Relaxed structures from a DFT study of the aqueous oxidation of the Si-Si bond of SiHF-Si on an edge of a ten-atom cage cut from silicon and capped with H, as on a (100) face (a cluster model of silicon) by peracetic acid; 3 further explicit waters, multistep oxidation

They can include metastable forms and fragments. Learned potentials proposed many of the starting structures.

The reactants' complex (2 C, 1 F, 25 H, 6 O and 10 Si atoms, singlet), relaxed in B3LYP-D4 in a continuum of water:
44
pbc="F F F"
F -3.394 2.084 -0.166
Si -1.934 1.39 0.216
Si -0.554 1.933 -1.607
Si 1.354 0.59 -1.838
Si 0.758 -1.677 -1.762
Si -0.589 -2.09 -3.642
Si -2.518 -0.753 -3.536
Si -1.894 1.513 -3.494
Si -3.719 -1.325 -1.598
Si -2.395 -0.911 0.3
Si -0.48 -2.252 0.144
O 0.7 0.609 1.363
O 1.106 1.971 1.505
C 2.42 2.118 1.78
C 2.792 3.568 1.77
O 3.176 1.19 1.982
O -0.175 -0.01 3.707
O 1.511 -2.04 4.282
O 3.154 -1.592 2.134
H -1.601 2.025 1.51
H -0.184 3.377 -1.564
H 1.902 0.856 -3.2
H 2.422 0.928 -0.866
H 1.986 -2.522 -1.834
H -0.979 -3.527 -3.688
H 0.17 -1.783 -4.886
H -3.368 -1.01 -4.736
H -3.112 2.369 -3.471
H -1.138 1.831 -4.737
H -4.981 -0.538 -1.527
H -4.085 -2.768 -1.657
H -3.162 -1.235 1.539
H -0.925 -3.667 0.002
H 0.343 -2.164 1.377
H 0.349 0.381 2.296
H 3.531 3.755 2.561
H 3.261 3.784 0.795
H 1.915 4.216 1.893
H 0.372 -0.798 3.969
H 2.776 -1.993 1.337
H 2.114 -1.957 3.5
H 1.108 -2.918 4.199
H 3.054 -0.624 2.001
H -1.087 -0.334 3.644

The products' complex (2 C, 1 F, 25 H, 6 O and 10 Si atoms, singlet), relaxed in B3LYP-D4 in a continuum of water:
44
pbc="F F F"
F 1.267 -1.707 2.28
Si 1.168 -1.564 0.647
Si -0.321 -3.168 -0.175
Si -0.906 -2.545 -2.366
Si -2.393 -0.727 -2.454
Si -4.227 -1.114 -1.042
Si -3.481 -1.379 1.168
Si -2.178 -3.328 1.251
Si -2.281 0.518 1.86
Si -0.555 1.11 0.372
Si -1.394 1.298 -1.812
O 0.63 -0.058 0.362
O 2.265 2.479 -1.296
C 2.86 1.401 -1.33
C 2.791 0.48 -2.514
O 3.584 0.945 -0.33
O 1.588 0.904 3.539
O 2.205 4.378 0.688
O 3.399 2.217 1.914
H 2.56 -1.688 0.171
H 0.407 -4.469 -0.21
H -1.556 -3.713 -3.022
H 0.335 -2.227 -3.124
H -2.87 -0.605 -3.863
H -5.17 0.035 -1.131
H -4.955 -2.342 -1.466
H -4.652 -1.561 2.075
H -3.013 -4.483 0.82
H -1.704 -3.591 2.637
H -3.224 1.672 1.918
H -1.732 0.299 3.227
H 0.064 2.376 0.833
H -2.439 2.361 -1.824
H -0.325 1.679 -2.773
H 3.498 1.501 0.527
H 3.691 -0.144 -2.592
H 1.923 -0.185 -2.37
H 2.629 1.054 -3.434
H 1.489 -0.036 3.31
H 1.852 0.906 4.472
H 2.182 3.727 -0.054
H 1.278 4.49 0.948
H 2.757 1.742 2.494
H 2.956 3.063 1.667

An intermediate (2 C, 1 F, 25 H, 6 O and 10 Si atoms, singlet), relaxed in B3LYP-D4 in a continuum of water:
44
pbc="F F F"
F -3.182 1.394 -0.278
Si -1.587 0.974 0.279
Si -0.485 1.876 -1.596
Si 1.508 0.738 -2.075
Si 1.1 -1.568 -2.254
Si -0.336 -1.864 -4.09
Si -2.358 -0.731 -3.707
Si -1.893 1.558 -3.447
Si -3.353 -1.656 -1.79
Si -1.948 -1.355 0.066
Si 0.043 -2.514 -0.382
O 0.141 0.368 1.065
O 0.928 1.528 1.432
C 2.212 1.248 1.702
C 2.962 2.495 2.062
O 2.688 0.128 1.657
O -0.155 -0.605 3.399
O 2.05 -1.92 3.467
O 0.275 1.557 4.743
H -1.758 1.759 1.528
H -0.201 3.337 -1.455
H 2.032 1.194 -3.396
H 2.574 1.018 -1.078
H 2.382 -2.285 -2.523
H -0.603 -3.315 -4.303
H 0.309 -1.343 -5.329
H -3.26 -0.933 -4.881
H -3.165 2.32 -3.303
H -1.238 2.037 -4.7
H -4.691 -1.045 -1.555
H -3.573 -3.111 -2.04
H -2.604 -1.936 1.276
H -0.271 -3.931 -0.731
H 0.955 -2.553 0.791
H -0.094 -0.257 2.426
H 3.798 2.61 1.356
H 2.324 3.387 2.036
H 3.384 2.364 3.071
H -0.021 0.222 3.982
H -0.517 1.936 5.158
H 1.956 -2.791 3.048
H 2.449 -1.348 2.779
H 0.546 2.211 4.077
H 0.676 -1.194 3.512

A reactant or product on its own (1 F, 15 H, 1 O and 10 Si atoms, singlet), relaxed in B3LYP-D4 in a continuum of water:
27
pbc="F F F"
F 0.458 3.865 -0.412
Si 0.201 2.822 0.819
O 1.478 1.821 0.875
Si 2.388 0.498 0.44
Si 1.761 -1.3 1.816
Si -0.469 -1.905 1.402
Si -0.667 -2.551 -0.846
Si -0.155 -0.735 -2.243
Si 2.04 -0.01 -1.83
Si -1.746 0.95 -1.869
Si -1.774 1.649 0.372
Si -1.969 -0.157 1.864
H 0.204 3.658 2.039
H 3.812 0.862 0.665
H 1.945 -0.932 3.247
H 2.64 -2.463 1.512
H -0.828 -3.055 2.283
H 0.259 -3.684 -1.121
H -2.056 -3.013 -1.122
H -0.257 -1.159 -3.671
H 2.978 -1.109 -2.194
H 2.358 1.177 -2.673
H -3.091 0.412 -2.218
H -1.479 2.126 -2.742
H -2.91 2.591 0.586
H -1.767 0.333 3.256
H -3.356 -0.69 1.764
